Relaxed structures from a DFT study of cyclo[CH2CH2CHCHCH] adsorbed on Ir(111)

They can include metastable forms and reference structures, such as a clean host or a free molecule. Learned potentials proposed many of the starting structures, and made any amorphous part.

A slab (C5H7Ir96), relaxed in rev-vdW-DF2 with the first 64 atoms held:
108
Lattice="10.9144 0 0 -5.4572 9.4522 0 0 0 27.5" pbc="T T F"
Ir 1.364 0.788 6
Ir 4.093 0.788 6
Ir 6.822 0.788 6
Ir 9.55 0.788 6
Ir 0 3.151 6
Ir 2.729 3.151 6
Ir 5.457 3.151 6
Ir 8.186 3.151 6
Ir -1.364 5.514 6
Ir 1.364 5.514 6
Ir 4.093 5.514 6
Ir 6.822 5.514 6
Ir -2.729 7.877 6
Ir 0 7.877 6
Ir 2.729 7.877 6
Ir 5.457 7.877 6
Ir 0 0 8.228
Ir 2.729 0 8.228
Ir 5.457 0 8.228
Ir 8.186 0 8.228
Ir -1.364 2.363 8.228
Ir 1.364 2.363 8.228
Ir 4.093 2.363 8.228
Ir 6.822 2.363 8.228
Ir -2.729 4.726 8.228
Ir 0 4.726 8.228
Ir 2.729 4.726 8.228
Ir 5.457 4.726 8.228
Ir -4.093 7.089 8.228
Ir -1.364 7.089 8.228
Ir 1.364 7.089 8.228
Ir 4.093 7.089 8.228
Ir 0 1.575 10.456
Ir 2.729 1.575 10.456
Ir 5.457 1.575 10.456
Ir 8.186 1.575 10.456
Ir -1.364 3.938 10.456
Ir 1.364 3.938 10.456
Ir 4.093 3.938 10.456
Ir 6.822 3.938 10.456
Ir -2.729 6.301 10.456
Ir 0 6.301 10.456
Ir 2.729 6.301 10.456
Ir 5.457 6.301 10.456
Ir -4.093 8.665 10.456
Ir -1.364 8.665 10.456
Ir 1.364 8.665 10.456
Ir 4.093 8.665 10.456
Ir 1.364 0.788 12.684
Ir 4.093 0.788 12.684
Ir 6.822 0.788 12.684
Ir 9.55 0.788 12.684
Ir 0 3.151 12.684
Ir 2.729 3.151 12.684
Ir 5.457 3.151 12.684
Ir 8.186 3.151 12.684
Ir -1.364 5.514 12.684
Ir 1.364 5.514 12.684
Ir 4.093 5.514 12.684
Ir 6.822 5.514 12.684
Ir -2.729 7.877 12.684
Ir 0 7.877 12.684
Ir 2.729 7.877 12.684
Ir 5.457 7.877 12.684
Ir 2.74 0.001 14.898
Ir 5.472 0.014 14.908
Ir 8.187 0.012 14.91
Ir 1.368 2.358 14.905
Ir 4.114 2.359 14.906
Ir 6.831 2.362 14.935
Ir 9.539 2.353 14.91
Ir -0.006 4.715 14.898
Ir 2.735 4.718 14.9
Ir 5.471 4.71 14.911
Ir 8.179 4.708 14.914
Ir -4.088 7.081 14.895
Ir -1.361 7.085 14.902
Ir 1.367 7.093 14.895
Ir 4.096 7.084 14.904
Ir -5.456 9.45 14.897
Ir 0.023 1.564 17.079
Ir 2.74 1.562 17.083
Ir -1.341 3.935 17.069
Ir 1.365 3.931 17.082
Ir 4.069 3.944 17.065
Ir -2.715 6.308 17.08
Ir 0.006 6.287 17.081
Ir 2.732 6.291 17.08
Ir 5.466 6.312 17.078
Ir 1.372 8.622 17.063
Ir 4.117 8.643 17.08
Ir -4.077 8.658 17.079
Ir -1.358 8.657 17.085
Ir 8.219 1.534 17.181
Ir 5.471 1.571 17.193
Ir 6.81 3.965 17.179
C 6.27 2.021 19.15
C 7.659 1.451 19.249
C 6.475 3.508 19.25
H 7.697 0.397 19.559
H 5.587 4.071 19.566
H 5.487 1.57 19.787
H -1.388 2.492 19.809
H -2.588 4.591 19.791
C 8.48 2.397 20.132
C 7.713 3.743 20.126
H 7.37 3.992 21.147
H 8.507 1.979 21.155

A slab (C5H7Ir96), relaxed in rev-vdW-DF2 with the first 64 atoms held:
108
Lattice="10.9144 0 0 -5.4572 9.4522 0 0 0 27.5" pbc="T T F"
Ir 1.364 0.788 6
Ir 4.093 0.788 6
Ir 6.822 0.788 6
Ir 9.55 0.788 6
Ir 0 3.151 6
Ir 2.729 3.151 6
Ir 5.457 3.151 6
Ir 8.186 3.151 6
Ir -1.364 5.514 6
Ir 1.364 5.514 6
Ir 4.093 5.514 6
Ir 6.822 5.514 6
Ir -2.729 7.877 6
Ir 0 7.877 6
Ir 2.729 7.877 6
Ir 5.457 7.877 6
Ir 0 0 8.228
Ir 2.729 0 8.228
Ir 5.457 0 8.228
Ir 8.186 0 8.228
Ir -1.364 2.363 8.228
Ir 1.364 2.363 8.228
Ir 4.093 2.363 8.228
Ir 6.822 2.363 8.228
Ir -2.729 4.726 8.228
Ir 0 4.726 8.228
Ir 2.729 4.726 8.228
Ir 5.457 4.726 8.228
Ir -4.093 7.089 8.228
Ir -1.364 7.089 8.228
Ir 1.364 7.089 8.228
Ir 4.093 7.089 8.228
Ir 0 1.575 10.456
Ir 2.729 1.575 10.456
Ir 5.457 1.575 10.456
Ir 8.186 1.575 10.456
Ir -1.364 3.938 10.456
Ir 1.364 3.938 10.456
Ir 4.093 3.938 10.456
Ir 6.822 3.938 10.456
Ir -2.729 6.301 10.456
Ir 0 6.301 10.456
Ir 2.729 6.301 10.456
Ir 5.457 6.301 10.456
Ir -4.093 8.665 10.456
Ir -1.364 8.665 10.456
Ir 1.364 8.665 10.456
Ir 4.093 8.665 10.456
Ir 1.364 0.788 12.684
Ir 4.093 0.788 12.684
Ir 6.822 0.788 12.684
Ir 9.55 0.788 12.684
Ir 0 3.151 12.684
Ir 2.729 3.151 12.684
Ir 5.457 3.151 12.684
Ir 8.186 3.151 12.684
Ir -1.364 5.514 12.684
Ir 1.364 5.514 12.684
Ir 4.093 5.514 12.684
Ir 6.822 5.514 12.684
Ir -2.729 7.877 12.684
Ir 0 7.877 12.684
Ir 2.729 7.877 12.684
Ir 5.457 7.877 12.684
Ir 0.009 0.004 14.902
Ir 2.73 0.008 14.906
Ir 5.457 0.001 14.894
Ir 8.193 0.002 14.893
Ir -1.332 2.346 14.943
Ir 1.369 2.344 14.932
Ir 4.078 2.349 14.925
Ir 6.825 2.362 14.9
Ir -2.724 4.721 14.9
Ir 0.005 4.717 14.894
Ir 2.731 4.717 14.893
Ir 5.46 4.72 14.893
Ir -4.086 7.11 14.92
Ir -1.363 7.091 14.895
Ir 1.368 7.087 14.895
Ir 4.101 7.09 14.894
Ir 5.484 1.565 17.08
Ir 8.171 1.565 17.08
Ir 4.108 3.946 17.074
Ir 6.828 3.934 17.079
Ir -1.362 3.953 17.079
Ir 1.373 3.979 17.061
Ir -2.716 6.29 17.079
Ir 0.009 6.3 17.078
Ir 2.742 6.298 17.08
Ir 5.46 6.285 17.081
Ir -4.087 8.617 17.096
Ir -1.33 8.643 17.072
Ir 4.073 8.643 17.066
Ir 1.373 8.658 17.079
Ir -0.025 1.586 17.228
Ir 2.774 1.594 17.188
C 1.244 0.674 19.121
H -4.255 9.02 19.248
C 2.489 1.423 19.305
C 0.086 1.506 19.377
H 3.342 0.844 19.676
H 10.08 1.026 19.723
H 2.583 3.595 19.696
H 0.173 3.68 19.694
C 0.569 2.747 20.125
C 2.124 2.682 20.103
H 2.514 2.567 21.129
H 0.194 2.699 21.162

A slab (C5H7Ir96), relaxed in rev-vdW-DF2 with the first 64 atoms held:
108
Lattice="10.9144 0 0 -5.4572 9.4522 0 0 0 27.5" pbc="T T F"
Ir 1.364 0.788 6
Ir 4.093 0.788 6
Ir 6.822 0.788 6
Ir 9.55 0.788 6
Ir 0 3.151 6
Ir 2.729 3.151 6
Ir 5.457 3.151 6
Ir 8.186 3.151 6
Ir -1.364 5.514 6
Ir 1.364 5.514 6
Ir 4.093 5.514 6
Ir 6.822 5.514 6
Ir -2.729 7.877 6
Ir 0 7.877 6
Ir 2.729 7.877 6
Ir 5.457 7.877 6
Ir 0 0 8.228
Ir 2.729 0 8.228
Ir 5.457 0 8.228
Ir 8.186 0 8.228
Ir -1.364 2.363 8.228
Ir 1.364 2.363 8.228
Ir 4.093 2.363 8.228
Ir 6.822 2.363 8.228
Ir -2.729 4.726 8.228
Ir 0 4.726 8.228
Ir 2.729 4.726 8.228
Ir 5.457 4.726 8.228
Ir -4.093 7.089 8.228
Ir -1.364 7.089 8.228
Ir 1.364 7.089 8.228
Ir 4.093 7.089 8.228
Ir 0 1.575 10.456
Ir 2.729 1.575 10.456
Ir 5.457 1.575 10.456
Ir 8.186 1.575 10.456
Ir -1.364 3.938 10.456
Ir 1.364 3.938 10.456
Ir 4.093 3.938 10.456
Ir 6.822 3.938 10.456
Ir -2.729 6.301 10.456
Ir 0 6.301 10.456
Ir 2.729 6.301 10.456
Ir 5.457 6.301 10.456
Ir -4.093 8.665 10.456
Ir -1.364 8.665 10.456
Ir 1.364 8.665 10.456
Ir 4.093 8.665 10.456
Ir 1.364 0.788 12.684
Ir 4.093 0.788 12.684
Ir 6.822 0.788 12.684
Ir 9.55 0.788 12.684
Ir 0 3.151 12.684
Ir 2.729 3.151 12.684
Ir 5.457 3.151 12.684
Ir 8.186 3.151 12.684
Ir -1.364 5.514 12.684
Ir 1.364 5.514 12.684
Ir 4.093 5.514 12.684
Ir 6.822 5.514 12.684
Ir -2.729 7.877 12.684
Ir 0 7.877 12.684
Ir 2.729 7.877 12.684
Ir 5.457 7.877 12.684
Ir 2.738 0.003 14.898
Ir 5.463 0.007 14.901
Ir 8.189 0.003 14.9
Ir -1.363 2.366 14.891
Ir 1.373 2.364 14.896
Ir 4.109 2.376 14.917
Ir 6.824 2.383 14.916
Ir 0.002 4.722 14.905
Ir 2.744 4.719 14.912
Ir 5.457 4.712 14.923
Ir 8.166 4.707 14.932
Ir -4.084 7.076 14.894
Ir -1.362 7.08 14.892
Ir 1.368 7.08 14.892
Ir 4.105 7.079 14.9
Ir -5.45 9.451 14.894
Ir 5.476 1.529 17.064
Ir 0.016 1.568 17.082
Ir 2.733 1.562 17.076
Ir 8.229 1.553 17.07
Ir -1.334 3.927 17.081
Ir 1.366 3.925 17.081
Ir -2.7 6.307 17.072
Ir 0.012 6.296 17.079
Ir 2.729 6.312 17.07
Ir 5.466 6.341 17.061
Ir -1.354 8.647 17.082
Ir 1.382 8.646 17.074
Ir -4.071 8.666 17.081
Ir 4.109 8.66 17.078
Ir 4.075 3.938 17.191
Ir 6.838 3.927 17.314
H 5.865 1.459 19.124
C 5.918 4.605 19.244
C 4.489 4.176 19.284
C 6.774 3.468 19.446
H 6.224 5.626 19.497
H 3.794 4.943 19.647
H 3.691 2.19 19.882
C 5.905 2.294 19.887
H 7.779 3.575 19.858
C 4.506 2.889 20.117
H 6.324 1.788 20.773
H 4.404 3.175 21.181
